Relaxed point defects in MgCO3 (R-3c)

Each is one defect in a periodic cell, named by the atoms that it adds and removes. Nearby atoms may have rearranged, and its site needn't be the most stable one. Unless it was free, the lattice is the bulk crystal's, which may come from another functional.

O in place of one C atom (C21Mg22O67, charge +2), loosely relaxed in r2SCAN+rVV10:
110
Lattice="-2.3131 -1.3355 9.901 -9.2523 2.6709 -4.9505 2.3131 -9.3482 -4.9505" pbc="T T T"
Mg -6.882 -3.937 -7.523
O -5.537 -6.706 -6.256
O -2.972 -7.791 -6.223
C -2.341 -6.662 -6.189
O -3 -5.555 -6.169
O -5.28 -3.811 -6.188
O -7.968 -2.711 -6.219
O -7.628 -5.448 -6.121
Mg -6.954 -1.367 -4.988
Mg -4.584 -5.239 -4.848
O -5.885 -0.072 -3.8
O 0.621 -9.144 -3.711
C -4.637 -8.017 -3.724
O -1.302 -8.011 -3.73
C -0.018 -8.013 -3.715
O -4.008 -6.892 -3.74
O 0.644 -6.912 -3.695
O -6.337 -5.134 -3.745
O -1.66 -5.117 -3.71
O -8.259 -3.994 -3.704
C -6.968 -4.006 -3.719
O -3.575 -3.978 -3.669
C -2.284 -3.991 -3.696
O -6.308 -2.905 -3.72
O -8.629 -1.118 -3.73
O -3.94 -1.145 -3.733
O -8.605 1.111 -3.69
Mg -6.8 1.216 -2.631
Mg -6.954 -6.678 -2.472
Mg -2.322 -6.67 -2.48
Mg -4.619 -2.67 -2.476
O 1.394 -9.36 -1.268
O -5.282 -6.464 -1.254
O -5.277 -4.235 -1.26
C -6.935 -1.355 -1.257
O -5.65 -1.35 -1.274
O -7.57 -0.228 -1.251
O -8.819 1.834 -1.259
O -1.042 -9.327 -1.246
O -2.98 -8.228 -1.238
O -0.669 -6.467 -1.219
O -7.984 -5.352 -1.246
C -4.635 -5.352 -1.249
O -3.348 -5.354 -1.24
C -0.006 -5.359 -1.245
O -0.635 -4.238 -1.238
O -7.592 -2.458 -1.242
O -2.949 -2.464 -1.244
C -2.313 -1.347 -1.243
O -1.025 -1.34 -1.24
O -2.963 -0.233 -1.239
Mg -4.634 -8.009 -0.014
Mg -6.944 -4.034 -0.037
Mg -2.326 -4.02 -0.012
Mg -4.657 0.015 -0.047
Mg -0.177 -7.939 0.139
Mg -9.172 -0.149 0.132
O -4.076 -1.552 1.144
O 0.637 -9.548 1.19
O -6.291 -7.818 1.216
C -6.943 -6.705 1.234
O -6.32 -5.585 1.227
O -8.606 -3.813 1.179
O -4.008 -3.777 1.223
C -9.247 -2.701 1.24
O -5.972 -2.71 1.217
C -4.691 -2.689 1.189
C -0.012 -2.675 1.245
O -6.306 0.221 1.23
O -8.246 1.323 1.224
O -1.756 -7.789 1.307
O -8.238 -6.728 1.269
C -2.377 -6.656 1.276
O -3.659 -6.644 1.252
O -1.701 -5.56 1.254
O -1.302 -2.652 1.259
O -8.583 -1.599 1.305
Mg -2.515 -1.343 2.314
Mg -2.35 -9.363 2.5
Mg -4.649 -5.322 2.481
Mg -0.019 -5.332 2.488
Mg -6.931 -1.355 2.493
O -0.667 -9.129 3.71
O -3.369 -7.989 3.719
C -0.021 -8.013 3.709
O -0.66 -6.895 3.712
O -2.931 -5.049 3.708
C -6.948 -4.022 3.708
O -5.66 -4.018 3.719
C -2.285 -3.94 3.707
O -0.992 -3.93 3.725
O -7.6 -2.917 3.693
O -2.918 -2.811 3.686
O -9.908 -1.116 3.72
O -5.272 -1.117 3.695
C -9.26 -0.001 3.706
O -7.974 -0.001 3.696
C -4.648 0.008 3.706
O -9.909 1.114 3.699
Mg -2.326 -6.656 4.939
Mg -4.609 -2.679 4.94
O -1.649 -2.434 6.146
C -6.907 -1.378 6.139
O -1.278 -5.35 6.183
O -3.946 -4.218 6.182
O -3.596 -1.332 6.188
C -2.314 -1.328 6.161
O -6.3 -0.243 6.166
Mg -2.308 -4.006 7.429
Mg -2.321 -1.341 9.877

O in place of one C atom (C21Mg22O67, charge -2), loosely relaxed in r2SCAN+rVV10:
110
Lattice="-2.3131 -1.3355 9.901 -9.2523 2.6709 -4.9505 2.3131 -9.3482 -4.9505" pbc="T T T"
Mg -6.948 -6.68 -9.855
Mg -6.969 -4.003 -7.42
O -7.091 -6.701 -6.763
O -2.778 -7.821 -6.339
C -2.232 -6.672 -6.236
O -7.605 -5.455 -6.194
O -5.266 -3.824 -6.183
O -7.993 -2.664 -6.199
O -5.123 -7.384 -5.366
Mg -6.936 -1.333 -4.968
Mg -4.642 -5.451 -4.882
C -4.735 -7.835 -4.066
O 0.572 -9.111 -3.831
C -0.038 -7.981 -3.769
O 0.63 -6.874 -3.751
O -8.646 -1.151 -3.776
O -1.325 -7.965 -3.745
O -1.656 -5.094 -3.714
O -8.252 -4.003 -3.719
C -6.961 -4.008 -3.704
O -3.598 -3.983 -3.724
C -2.311 -3.986 -3.726
O -6.317 -2.884 -3.737
O -3.995 -1.129 -3.743
O -5.917 0.003 -3.688
O -8.595 1.082 -3.716
O -6.312 -5.109 -3.647
O -4.014 -6.787 -3.533
Mg -2.391 -6.685 -2.488
Mg -4.636 -2.69 -2.506
Mg -6.903 -6.71 -2.445
Mg -6.966 1.339 -2.284
O -7.642 -0.368 -1.414
O -1.065 -9.332 -1.279
C -0.031 -5.338 -1.254
O -0.671 -4.215 -1.269
O -7.571 -2.567 -1.255
O -2.955 -2.458 -1.263
C -6.953 -1.432 -1.31
O -5.662 -1.392 -1.288
C -2.315 -1.338 -1.27
O -1.025 -1.329 -1.258
O -2.97 -0.231 -1.292
O -3.003 -8.229 -1.218
O -0.684 -6.446 -1.242
O -7.964 -5.364 -1.214
C -4.633 -5.336 -1.177
O -3.344 -5.337 -1.188
O -5.269 -4.213 -1.225
O -5.295 -6.431 -1.095
Mg -4.665 0.016 -0.057
Mg 0.047 -8.06 -0.037
Mg -4.654 -8.019 0.029
Mg -6.94 -4.026 0.02
Mg -2.323 -4.002 -0.009
Mg -9.13 0.281 -0.007
O -6.316 0.309 0.944
O -1.663 -7.788 1.214
O -8.235 -6.65 1.247
C -2.313 -6.678 1.235
O -1.68 -5.553 1.243
O -8.616 -3.775 1.231
O -4.008 -3.774 1.233
C -4.654 -2.653 1.219
O -1.301 -2.664 1.186
C -0.008 -2.688 1.206
C -9.246 -2.645 1.211
O -5.938 -2.647 1.23
O -8.615 -1.532 1.179
O -3.997 -1.543 1.19
O 0.611 -9.552 1.3
O -6.323 -7.795 1.338
C -6.948 -6.67 1.287
O -3.603 -6.681 1.257
O -6.294 -5.557 1.279
O -8.257 1.254 1.531
Mg -6.953 -1.069 2.305
Mg -2.345 -1.314 2.419
Mg -2.308 -9.345 2.453
Mg -4.621 -5.335 2.5
Mg -0.005 -5.334 2.482
O -5.305 -1.11 3.637
O -0.652 -9.136 3.717
O -3.251 -7.951 3.694
C 0.001 -8.025 3.716
O -5.235 -6.917 3.707
O -0.637 -6.902 3.703
O -2.944 -5.109 3.71
C -6.953 -4.025 3.707
O -5.657 -4.016 3.705
C -2.308 -3.977 3.702
O -1.027 -3.969 3.698
O -7.601 -2.917 3.698
O -2.987 -2.88 3.684
O -9.921 -1.132 3.692
O -0.857 -1.133 3.7
C -4.665 0.012 3.684
C -9.268 -0.018 3.771
O -7.987 -0.044 3.84
O -9.906 1.101 3.799
Mg -4.652 -2.653 4.907
Mg -2.303 -6.644 4.951
O -6.275 -0.237 6.137
O -1.288 -5.325 6.176
O -3.983 -4.198 6.164
O -1.681 -2.436 6.181
C -6.947 -1.34 6.171
O -3.624 -1.329 6.154
C -2.326 -1.326 6.193
Mg -2.309 -3.992 7.393

O in place of one C atom (C21Mg22O67, charge +1, atomic moments summing to 0.9 μB), loosely relaxed in r2SCAN+rVV10:
110
Lattice="-2.3131 -1.3355 9.901 -9.2523 2.6709 -4.9505 2.3131 -9.3482 -4.9505" pbc="T T T"
Mg -6.921 -3.991 -7.508
O -2.96 -7.797 -6.224
O -5.537 -6.743 -6.182
C -2.335 -6.667 -6.196
O -2.996 -5.56 -6.174
O -7.707 -5.494 -6.195
O -5.285 -3.826 -6.188
O -7.968 -2.717 -6.212
Mg -6.958 -1.365 -4.978
Mg -4.606 -5.291 -4.859
O 0.611 -9.117 -3.783
C -0.027 -7.993 -3.757
O -5.898 -0.056 -3.771
C -4.618 -8.019 -3.688
O -1.314 -7.999 -3.739
O -3.982 -6.898 -3.703
O 0.625 -6.883 -3.736
O -6.325 -5.134 -3.727
O -1.662 -5.113 -3.717
O -8.251 -3.996 -3.702
C -6.96 -4.01 -3.714
O -3.586 -3.989 -3.687
C -2.296 -3.993 -3.708
O -6.306 -2.902 -3.721
O -8.63 -1.112 -3.723
O -3.953 -1.14 -3.74
O -8.608 1.121 -3.709
Mg -6.845 1.253 -2.595
Mg -6.952 -6.676 -2.464
Mg -2.32 -6.671 -2.474
Mg -4.62 -2.676 -2.481
O 1.349 -9.441 -1.353
O -1.059 -9.324 -1.257
O -2.95 -2.462 -1.25
O -5.641 -1.358 -1.264
C -2.316 -1.341 -1.257
O -1.026 -1.333 -1.253
O -2.971 -0.231 -1.264
O -2.995 -8.229 -1.237
O -5.282 -6.458 -1.237
O -0.675 -6.463 -1.222
C -0.007 -5.36 -1.245
O -7.982 -5.345 -1.241
C -4.633 -5.345 -1.239
O -3.344 -5.348 -1.235
O -5.276 -4.228 -1.248
O -0.632 -4.234 -1.242
O -7.587 -2.465 -1.238
C -6.927 -1.361 -1.25
O -7.56 -0.235 -1.241
O -8.859 1.8 -1.146
Mg -4.639 -8.01 -0.006
Mg -6.944 -4.032 -0.022
Mg -2.319 -4.01 -0.012
Mg -4.65 0.011 -0.044
Mg -0.123 -7.961 0.104
Mg -9.159 -0.107 0.134
O 0.643 -9.552 1.218
O -6.293 -7.809 1.224
O -8.239 -6.712 1.248
C -6.947 -6.697 1.235
O -3.643 -6.65 1.249
O -6.315 -5.577 1.237
O -8.614 -3.82 1.203
O -3.998 -3.779 1.229
C -9.246 -2.703 1.244
O -5.957 -2.703 1.228
C -4.674 -2.686 1.2
C -0.01 -2.661 1.238
O -4.054 -1.552 1.157
O -6.292 0.213 1.239
O -1.729 -7.786 1.277
C -2.358 -6.658 1.262
O -1.691 -5.555 1.251
O -1.303 -2.645 1.253
O -8.581 -1.598 1.292
O -8.222 1.322 1.288
Mg -2.475 -1.302 2.314
Mg -2.339 -9.358 2.48
Mg -4.642 -5.329 2.48
Mg -0.011 -5.325 2.484
Mg -6.934 -1.358 2.497
O -0.666 -9.12 3.7
O -3.36 -7.985 3.704
C -0.02 -8.005 3.704
O -0.658 -6.884 3.705
O -2.926 -5.037 3.706
C -6.954 -4.037 3.711
O -5.664 -4.028 3.717
C -2.279 -3.924 3.703
O -0.985 -3.917 3.726
O -7.604 -2.927 3.699
O -2.916 -2.799 3.678
O -9.907 -1.126 3.709
O -5.283 -1.121 3.7
C -9.259 -0.011 3.711
O -7.971 -0.014 3.717
C -4.661 0.008 3.704
O -9.904 1.107 3.704
Mg -2.325 -6.649 4.93
Mg -4.613 -2.673 4.934
O -1.647 -2.439 6.149
C -6.919 -1.369 6.149
O -1.279 -5.343 6.181
O -3.96 -4.216 6.174
O -3.593 -1.335 6.175
C -2.307 -1.326 6.166
O -6.301 -0.239 6.167
Mg -2.311 -4.002 7.423
Mg -2.319 -1.335 9.874

O in place of one C atom (C21Mg22O67, charge -1, atomic moments summing to 0.9 μB), loosely relaxed in r2SCAN+rVV10:
110
Lattice="-2.3131 -1.3355 9.901 -9.2523 2.6709 -4.9505 2.3131 -9.3482 -4.9505" pbc="T T T"
Mg -6.947 -3.983 -7.438
O -7.004 -6.689 -6.462
O -2.759 -7.818 -6.355
C -2.216 -6.664 -6.243
O -7.681 -5.502 -6.209
O -5.273 -3.829 -6.181
O -7.986 -2.685 -6.198
O -4.989 -7.283 -5.457
Mg -6.94 -1.334 -4.976
Mg -4.563 -5.373 -4.864
Mg -9.253 2.665 -4.916
C -4.738 -7.815 -4.119
O -8.642 -1.132 -3.764
O 0.621 -9.115 -3.735
O -1.306 -7.99 -3.74
C -0.019 -7.993 -3.731
O 0.636 -6.882 -3.72
O -6.32 -5.113 -3.724
O -1.657 -5.098 -3.706
O -8.257 -4.002 -3.72
C -6.965 -4.005 -3.728
O -3.586 -3.967 -3.706
C -2.298 -3.982 -3.711
O -6.322 -2.884 -3.737
O -3.992 -1.13 -3.743
O -5.912 0.008 -3.734
O -8.611 1.103 -3.669
O -4.039 -6.789 -3.535
Mg -6.912 -6.699 -2.475
Mg -2.389 -6.691 -2.488
Mg -4.64 -2.676 -2.497
Mg -6.902 1.295 -2.371
O -7.66 -0.335 -1.384
O -1.061 -9.344 -1.255
O -0.662 -4.232 -1.254
O -7.581 -2.541 -1.253
O -2.954 -2.459 -1.255
C -6.968 -1.406 -1.305
O -5.677 -1.362 -1.302
C -2.311 -1.341 -1.251
O -2.959 -0.229 -1.262
O -2.996 -8.237 -1.232
O -0.675 -6.467 -1.236
O -7.964 -5.368 -1.221
C -0.025 -5.354 -1.246
C -4.639 -5.339 -1.199
O -3.35 -5.341 -1.198
O -5.276 -4.214 -1.247
O -1.021 -1.339 -1.234
O -5.305 -6.433 -1.132
Mg -4.662 0.02 -0.064
Mg -4.653 -8.015 0.002
Mg -0.036 -8.042 0.029
Mg -6.94 -4.028 -0.001
Mg -2.323 -4.007 -0.007
Mg -9.22 0.09 0.021
O -6.348 0.335 0.91
O -1.686 -7.787 1.237
O -3.62 -6.673 1.248
C -2.332 -6.672 1.244
O -1.686 -5.555 1.249
O -8.613 -3.785 1.224
O -4.008 -3.769 1.229
C -9.25 -2.663 1.221
C -4.659 -2.654 1.208
O -1.307 -2.665 1.22
C -0.013 -2.676 1.233
O -5.944 -2.648 1.212
O -8.616 -1.547 1.194
O -4.014 -1.535 1.185
O 0.595 -9.553 1.292
O -6.31 -7.801 1.307
O -8.238 -6.683 1.294
C -6.947 -6.682 1.289
O -6.308 -5.563 1.268
O -8.33 1.329 1.329
Mg -6.935 -1.113 2.3
Mg -2.381 -1.321 2.414
Mg -2.317 -9.351 2.469
Mg -4.628 -5.331 2.485
Mg -0.007 -5.34 2.479
O -5.302 -1.119 3.629
O -0.654 -9.137 3.733
C 0 -8.026 3.723
O -3.238 -7.948 3.699
O -5.214 -6.908 3.701
O -0.635 -6.902 3.711
O -2.952 -5.1 3.712
C -6.956 -4.026 3.702
O -5.661 -4.022 3.704
C -2.314 -3.978 3.709
O -1.027 -3.972 3.718
O -7.603 -2.92 3.684
O -2.973 -2.869 3.691
O -9.909 -1.12 3.702
O -0.842 -1.117 3.744
C -9.261 -0.002 3.732
O -7.975 -0.009 3.738
C -4.663 0.002 3.685
O -9.907 1.112 3.769
Mg -4.653 -2.661 4.915
Mg -2.301 -6.651 4.957
C -6.938 -1.34 6.146
O -6.271 -0.237 6.114
O -1.289 -5.336 6.189
O -3.962 -4.201 6.174
O -1.697 -2.443 6.195
O -3.636 -1.336 6.169
C -2.341 -1.329 6.201
Mg -2.309 -4 7.42

Mg in place of one O atom (C22Mg23O65, charge +2), loosely relaxed in r2SCAN+rVV10:
110
Lattice="-2.3131 -1.3355 9.901 -9.2523 2.6709 -4.9505 2.3131 -9.3482 -4.9505" pbc="T T T"
Mg -6.956 -4.018 -7.453
O -3.204 -7.776 -6.254
C -2.482 -6.658 -6.2
O -7.568 -5.572 -6.223
O -5.295 -3.789 -6.195
O -7.97 -2.692 -6.222
C -6.879 -6.641 -6.114
O -3.144 -5.559 -6.128
Mg -5.089 -7.617 -5.577
Mg -6.952 -1.431 -5.037
Mg -4.606 -4.989 -4.753
O -5.829 -0.201 -3.907
O -8.614 1.132 -3.764
O 0.625 -9.124 -3.712
O -1.31 -7.998 -3.719
C -0.015 -8.007 -3.718
O -3.998 -6.91 -3.726
O 0.628 -6.891 -3.73
O -6.3 -5.145 -3.67
O -1.675 -5.117 -3.704
O -8.225 -4.004 -3.707
C -6.942 -4.018 -3.688
C -2.256 -3.97 -3.652
O -6.269 -2.919 -3.71
O -8.568 -1.098 -3.713
C -9.247 -0.004 -3.728
O -3.546 -3.921 -3.566
C -4.584 -8.062 -3.547
Mg -6.775 1.195 -3.103
Mg -6.992 -6.655 -2.416
Mg -2.274 -6.66 -2.433
Mg -4.621 -2.629 -2.405
O -5.283 -6.447 -1.263
O -7.6 -2.365 -1.255
O -1.009 -9.36 -1.232
O -2.931 -8.23 -1.232
O -0.651 -6.466 -1.219
C -0.007 -5.351 -1.238
O -7.999 -5.315 -1.21
C -4.637 -5.327 -1.234
O -3.349 -5.34 -1.225
O -5.283 -4.209 -1.224
O -0.643 -4.231 -1.223
O -2.964 -2.43 -1.197
C -6.955 -1.268 -1.233
C -2.315 -1.318 -1.222
O -1.03 -1.32 -1.23
O -5.674 -1.241 -1.227
O -2.967 -0.199 -1.235
O -7.623 -0.126 -1.225
O -9.842 1.57 -1.157
Mg -4.573 -7.982 -0.047
Mg -0.012 -8.019 0.006
Mg -6.95 -3.977 0
Mg -2.322 -4.007 0.011
Mg -9.419 -0.137 0.042
Mg -4.552 -0.034 0.045
O -6.24 -7.756 1.166
C -6.93 -6.654 1.214
C -2.323 -6.676 1.246
O -1.679 -5.561 1.231
O -6.311 -5.534 1.233
O -8.612 -3.801 1.227
O -3.984 -3.789 1.244
C -9.25 -2.683 1.239
O -5.912 -2.656 1.23
C -4.62 -2.671 1.247
O -8.592 -1.567 1.24
O -8.198 1.283 1.249
O 0.649 -9.555 1.264
O -1.681 -7.793 1.254
O -8.211 -6.715 1.262
O -3.615 -6.681 1.253
O -1.274 -2.682 1.256
O -3.967 -1.559 1.265
O -6.236 0.204 1.39
Mg -4.638 -5.33 2.449
Mg -0.024 -5.347 2.45
Mg -2.338 -9.346 2.465
Mg -6.934 -1.385 2.518
Mg -2.291 -1.33 2.494
O -0.683 -9.107 3.717
O -3.53 -8.04 3.694
C -0.038 -7.99 3.722
O -0.685 -6.877 3.709
O -3.001 -5.147 3.704
O -1.049 -4.059 3.688
C -6.938 -4.014 3.695
O -5.652 -4.039 3.727
C -2.34 -4.042 3.692
O -7.577 -2.904 3.681
O -2.95 -2.909 3.702
O -9.875 -1.123 3.709
O -5.264 -1.12 3.742
C -9.247 0.003 3.697
O -7.956 0.02 3.695
C -4.61 -0.01 3.726
O -9.906 1.113 3.715
Mg -0.039 -10.657 4.93
Mg -4.564 -2.686 4.942
Mg -2.332 -6.667 4.96
C -6.856 -1.428 6.115
O -1.284 -5.331 6.189
O -3.901 -4.216 6.2
O -6.168 -2.498 6.199
O -1.69 -2.44 6.23
O -3.608 -1.308 6.187
C -2.325 -1.313 6.213
O -6.337 -0.255 6.187
Mg -2.298 -4 7.464

Mg in place of one O atom (C22Mg23O65, charge +4), loosely relaxed in r2SCAN+rVV10:
110
Lattice="-2.3131 -1.3355 9.901 -9.2523 2.6709 -4.9505 2.3131 -9.3482 -4.9505" pbc="T T T"
Mg -6.791 -3.877 -7.435
O -3.603 -7.627 -6.34
O -7.474 -5.447 -6.314
C -2.691 -6.641 -6.222
O -3.173 -5.461 -6.163
O -7.944 -2.697 -6.229
O -5.254 -3.784 -6.119
Mg -5.65 -7.623 -5.94
Mg -6.924 -1.454 -5.049
Mg -4.492 -4.987 -4.666
O -5.856 -7.929 -3.993
O -5.787 -0.276 -3.97
O -6.281 -5.155 -3.76
C -4.55 -7.965 -3.741
O 0.703 -6.896 -3.665
O -3.928 -6.842 -3.716
O -1.64 -5.143 -3.668
O -8.204 -4.012 -3.7
C -6.917 -4.023 -3.715
O -6.248 -2.928 -3.701
O -8.532 -1.101 -3.715
C -9.181 -0.001 -3.709
O -8.517 1.142 -3.699
O -1.22 -8.068 -3.633
C -2.203 -3.979 -3.595
O -3.797 -1.154 -3.624
C -0.001 -7.903 -3.506
O -3.484 -3.906 -3.473
Mg -6.57 1.238 -3.25
O 0.738 -9.111 -3.15
Mg -6.95 -6.628 -2.487
Mg -2.319 -6.62 -2.365
Mg -4.621 -2.609 -2.373
C 1.435 -9.15 -1.951
O -9.913 1.687 -1.538
O -5.266 -6.434 -1.308
O -5.743 -1.174 -1.277
O -2.857 -8.248 -1.222
O -0.618 -6.499 -1.213
O -8.008 -5.364 -1.209
C 0.021 -5.372 -1.229
C -4.628 -5.315 -1.229
O -3.341 -5.337 -1.16
O -0.621 -4.26 -1.202
O -5.272 -4.2 -1.229
O -7.606 -2.411 -1.25
O -2.938 -2.426 -1.159
C -7.025 -1.273 -1.235
O -0.995 -1.326 -1.16
O -7.769 -0.197 -1.181
C -2.285 -1.324 -1.142
O -2.921 -0.192 -1.089
Mg -4.519 -7.948 -0.103
Mg -6.942 -3.979 -0.048
Mg -2.29 -4.023 0.02
Mg -4.63 -0.017 0.004
Mg -0.109 -7.975 0.172
Mg -9.387 -0.305 0.174
O -6.203 -7.701 1.024
O 0.678 -9.564 1.203
C -6.904 -6.632 1.192
O -6.335 -5.494 1.235
O -8.583 -3.82 1.177
O -5.918 -2.67 1.194
C -4.639 -2.663 1.217
O -1.213 -2.659 1.242
O -4.012 -1.522 1.218
O -8.189 -6.758 1.345
O -3.638 -6.67 1.295
C -2.35 -6.675 1.308
O -1.676 -5.579 1.26
O -3.949 -3.746 1.275
C -9.209 -2.703 1.264
O -8.536 -1.602 1.331
O -6.256 0.271 1.287
O -1.73 -7.809 1.355
Mg -2.384 -9.379 2.525
Mg -0.004 -5.373 2.467
Mg -4.65 -5.3 2.461
Mg -2.491 -1.633 2.473
Mg -6.862 -1.362 2.507
C -9.179 0.004 3.642
O -7.892 0.032 3.636
O -9.835 1.12 3.607
O -0.698 -6.918 3.742
O -2.989 -5.217 3.713
C -2.338 -4.115 3.74
O -1.05 -4.088 3.715
C -6.896 -4.006 3.728
O -7.547 -2.908 3.65
O -9.83 -1.103 3.725
O -0.702 -9.144 3.8
O -3.771 -8.242 3.768
C -0.045 -8.026 3.758
O -5.612 -4.022 3.771
O -2.968 -2.99 3.79
O -5.209 -1.141 3.754
O -3.259 -0.063 3.776
C -4.552 -0.034 3.753
Mg -11.413 1.322 4.815
Mg -2.329 -6.651 4.985
Mg -4.549 -2.714 5.021
C -6.835 -1.456 6.122
O -1.241 -5.329 6.206
O -3.829 -4.242 6.234
O -1.674 -2.445 6.224
O -3.59 -1.305 6.244
C -2.31 -1.316 6.211
O -6.384 -0.251 6.226
Mg -2.27 -4.004 7.508

Mg in place of one O atom (C22Mg23O65, charge -2), loosely relaxed in r2SCAN+rVV10:
110
Lattice="-2.3131 -1.3355 9.901 -9.2523 2.6709 -4.9505 2.3131 -9.3482 -4.9505" pbc="T T T"
Mg -6.917 -4.085 -7.405
O -7.541 -5.532 -6.205
O -8 -2.692 -6.236
O -2.827 -7.818 -6.057
C -2.283 -6.67 -6.107
O -3.012 -5.597 -6.147
O -5.265 -3.802 -6.124
C -6.723 -6.594 -5.978
Mg -6.956 -1.429 -5.057
Mg -4.723 -5.374 -4.756
O -8.77 1.071 -4.058
C -4.703 -7.995 -3.993
O -5.885 -0.151 -3.896
O -8.619 -1.124 -3.759
O 0.662 -9.121 -3.724
O -1.263 -8.001 -3.675
C 0.015 -8.003 -3.7
O 0.671 -6.89 -3.718
O -1.688 -5.115 -3.699
O -8.282 -3.954 -3.711
C -6.992 -3.966 -3.666
O -3.615 -3.973 -3.667
C -2.33 -4 -3.691
O -6.327 -2.855 -3.727
O -3.914 -1.133 -3.686
O -6.355 -5.066 -3.566
O -4.087 -6.776 -3.503
Mg -6.955 1.429 -3.546
Mg -6.88 -6.723 -2.483
Mg -2.427 -6.723 -2.506
Mg -4.661 -2.647 -2.457
Mg -9.262 -2.634 -2.45
C -0.04 -5.357 -1.258
O -7.564 -2.564 -1.265
O -1.073 -1.328 -1.28
O -0.975 -9.381 -1.216
O -2.873 -8.238 -1.15
O -0.686 -6.463 -1.249
O -7.98 -5.347 -1.235
C -4.632 -5.291 -1.186
O -3.342 -5.324 -1.186
O -5.252 -4.158 -1.201
O -0.67 -4.226 -1.235
O -2.998 -2.449 -1.22
C -6.982 -1.405 -1.202
O -5.692 -1.327 -1.236
C -2.36 -1.329 -1.233
O -7.713 -0.37 -1.16
O -2.999 -0.214 -1.201
O -5.302 -6.375 -1.14
O -9.759 1.568 -1.132
Mg -7.231 1.56 -1.065
Mg -4.53 -7.953 -0.106
Mg 0.079 -8.027 -0.034
Mg -6.933 -3.971 0.024
Mg -2.36 -4.019 0.018
Mg -4.682 -0.03 0.141
Mg -9.282 0.073 0.181
O -6.164 -7.583 0.962
C -6.899 -6.547 1.114
C -0.086 -2.725 1.109
O -8.178 -6.666 1.152
O -8.635 -3.831 1.247
C -9.261 -2.705 1.249
O -8.606 -1.606 1.241
O 0.602 -9.561 1.296
O -1.647 -7.788 1.255
O -3.583 -6.681 1.254
C -2.291 -6.676 1.256
O -1.661 -5.552 1.257
O -6.319 -5.413 1.309
O -3.984 -3.812 1.29
O -1.366 -2.754 1.268
C -4.599 -2.674 1.294
O -5.888 -2.647 1.27
O -3.923 -1.581 1.309
O -6.197 0.229 1.359
O -8.319 1.178 1.542
Mg -6.921 -1.215 2.441
Mg -2.371 -9.323 2.49
Mg -4.629 -5.369 2.521
Mg -2.149 -1.307 2.575
O -9.886 -1.156 3.612
O -0.682 -9.096 3.689
C -0.009 -7.989 3.705
O -3.3 -7.922 3.708
O -0.646 -6.87 3.722
O -2.961 -5.115 3.741
C -6.924 -4.025 3.729
O -5.634 -4.028 3.748
C -2.307 -4 3.747
O -7.562 -2.907 3.671
O -2.944 -2.88 3.745
C -9.266 -0.02 3.69
O -9.94 1.077 3.731
O -1.024 -4.003 3.766
O -5.249 -1.118 3.769
O -7.991 -0.021 3.848
C -4.576 -0.02 3.76
Mg -0.088 -10.621 4.872
Mg -2.31 -6.667 4.978
Mg -4.601 -2.68 4.954
C -6.92 -1.389 6.125
O -1.303 -5.353 6.201
O -3.985 -4.222 6.197
O -1.761 -2.45 6.237
O -3.662 -1.299 6.204
C -2.368 -1.312 6.228
O -6.37 -0.225 6.191
Mg -2.346 -4.016 7.423
